Relaxed structures: P42/mnm SnO2(100) on Fmmm Cs2P3(001)

6 cells of SnO2(100) on 2 of Cs2P3(001), with [010] along [100]; the film is strained by +3.8% and −0.9% in the plane and −1.5% along its normal. The learned potential PET-MAD placed the film on the substrate, for up to three pairs of terminations. DFT then relaxed up to 6 Å on each side of the interface, with the rest of the substrate held and the rest of the film rigid, and the same atoms of each slab alone.

The strained slab of P42/mnm SnO2(100) alone (96 O and 48 Sn atoms), relaxed in r2SCAN+rVV10:
144
Lattice="-6.4676 6.849 0 -7.2529 -6.849 0 0 0 32" pbc="T T F"
O -9.123 -2.712 6.778
O -6.706 -0.429 6.777
O -12.356 0.712 6.778
O -4.288 1.854 6.778
O -9.938 2.995 6.778
O -7.521 5.278 6.778
Sn -5.089 -4.562 7.779
Sn -2.672 -2.279 7.779
Sn -8.323 -1.138 7.779
Sn -0.254 0.004 7.778
Sn -5.906 1.146 7.779
Sn -3.488 3.429 7.779
O -7.048 -4.91 8.643
O -4.63 -2.627 8.643
O -10.281 -1.485 8.643
O -2.212 -0.343 8.642
O -7.864 0.799 8.643
O -5.446 3.082 8.643
O -7.402 -2.112 9.276
O -4.985 0.171 9.275
O -10.635 1.312 9.275
O -2.567 2.454 9.275
O -8.218 3.595 9.274
O -5.8 5.878 9.275
Sn -7.965 -3.938 10.158
Sn -5.547 -1.655 10.158
Sn -11.199 -0.514 10.158
Sn -3.13 0.628 10.158
Sn -8.781 1.77 10.158
Sn -6.364 4.053 10.158
O -6.13 -3.459 11.054
O -3.712 -1.176 11.054
O -9.363 -0.035 11.053
O -1.294 1.107 11.053
O -6.946 2.248 11.054
O -4.528 4.531 11.054
O -8.959 -2.885 11.586
O -6.541 -0.603 11.586
O -12.193 0.539 11.586
O -4.124 1.68 11.586
O -9.775 2.822 11.587
O -7.357 5.105 11.587
Sn -5.139 -4.511 12.487
Sn -2.721 -2.228 12.487
Sn -8.373 -1.086 12.487
Sn -0.303 0.055 12.487
Sn -5.955 1.197 12.487
Sn -3.537 3.48 12.487
O -6.967 -4.992 13.397
O -4.55 -2.709 13.397
O -10.201 -1.567 13.397
O -2.132 -0.426 13.397
O -7.783 0.716 13.397
O -5.366 2.999 13.397
O -7.374 -2.136 13.92
O -4.957 0.147 13.92
O -10.608 1.288 13.92
O -2.539 2.43 13.92
O -8.19 3.571 13.92
O -5.773 5.854 13.92
Sn -7.964 -3.939 14.829
Sn -5.546 -1.656 14.829
Sn -11.198 -0.514 14.829
Sn -3.129 0.627 14.829
Sn -8.78 1.769 14.829
Sn -6.362 4.052 14.829
O -6.135 -3.456 15.739
O -3.717 -1.173 15.739
O -9.368 -0.032 15.739
O -1.299 1.11 15.739
O -6.951 2.251 15.739
O -4.533 4.534 15.739
O -8.962 -2.887 16.262
O -6.544 -0.604 16.262
O -12.196 0.538 16.262
O -4.126 1.679 16.262
O -9.778 2.821 16.262
O -7.36 5.104 16.262
Sn -5.139 -4.511 17.171
Sn -2.721 -2.228 17.171
Sn -8.373 -1.086 17.171
Sn -0.303 0.055 17.171
Sn -5.955 1.197 17.171
Sn -3.537 3.48 17.171
O -6.967 -4.992 18.081
O -4.55 -2.709 18.081
O -10.201 -1.567 18.081
O -2.132 -0.426 18.081
O -7.783 0.716 18.081
O -5.366 2.999 18.081
O -7.374 -2.136 18.603
O -4.957 0.147 18.603
O -10.608 1.288 18.603
O -2.539 2.43 18.603
O -8.19 3.571 18.603
O -5.773 5.854 18.603
Sn -7.964 -3.939 19.512
Sn -5.546 -1.656 19.512
Sn -11.198 -0.514 19.512
Sn -3.129 0.627 19.512
Sn -8.78 1.769 19.512
Sn -6.362 4.052 19.512
O -6.133 -3.454 20.412
O -3.715 -1.171 20.412
O -9.367 -0.029 20.412
O -1.298 1.112 20.412
O -6.949 2.254 20.412
O -4.532 4.537 20.412
O -8.957 -2.885 20.948
O -6.539 -0.602 20.948
O -12.191 0.539 20.948
O -4.122 1.681 20.948
O -9.773 2.822 20.948
O -7.355 5.105 20.948
Sn -5.141 -4.507 21.847
Sn -2.723 -2.224 21.847
Sn -8.375 -1.082 21.847
Sn -0.305 0.059 21.847
Sn -5.957 1.201 21.847
Sn -3.539 3.484 21.847
O -6.993 -4.966 22.726
O -4.575 -2.683 22.726
O -10.226 -1.542 22.726
O -2.157 -0.4 22.726
O -7.809 0.741 22.726
O -5.391 3.024 22.726
O -7.453 -2.055 23.358
O -5.035 0.228 23.358
O -10.687 1.369 23.358
O -2.618 2.511 23.358
O -8.269 3.652 23.358
O -5.851 5.935 23.358
Sn -7.918 -3.988 24.227
Sn -5.5 -1.705 24.227
Sn -11.152 -0.564 24.227
Sn -3.083 0.578 24.227
Sn -8.734 1.719 24.227
Sn -6.317 4.002 24.227
O -6.309 -3.271 25.234
O -3.891 -0.988 25.234
O -9.542 0.154 25.234
O -1.473 1.295 25.234
O -7.125 2.437 25.234
O -4.707 4.72 25.234
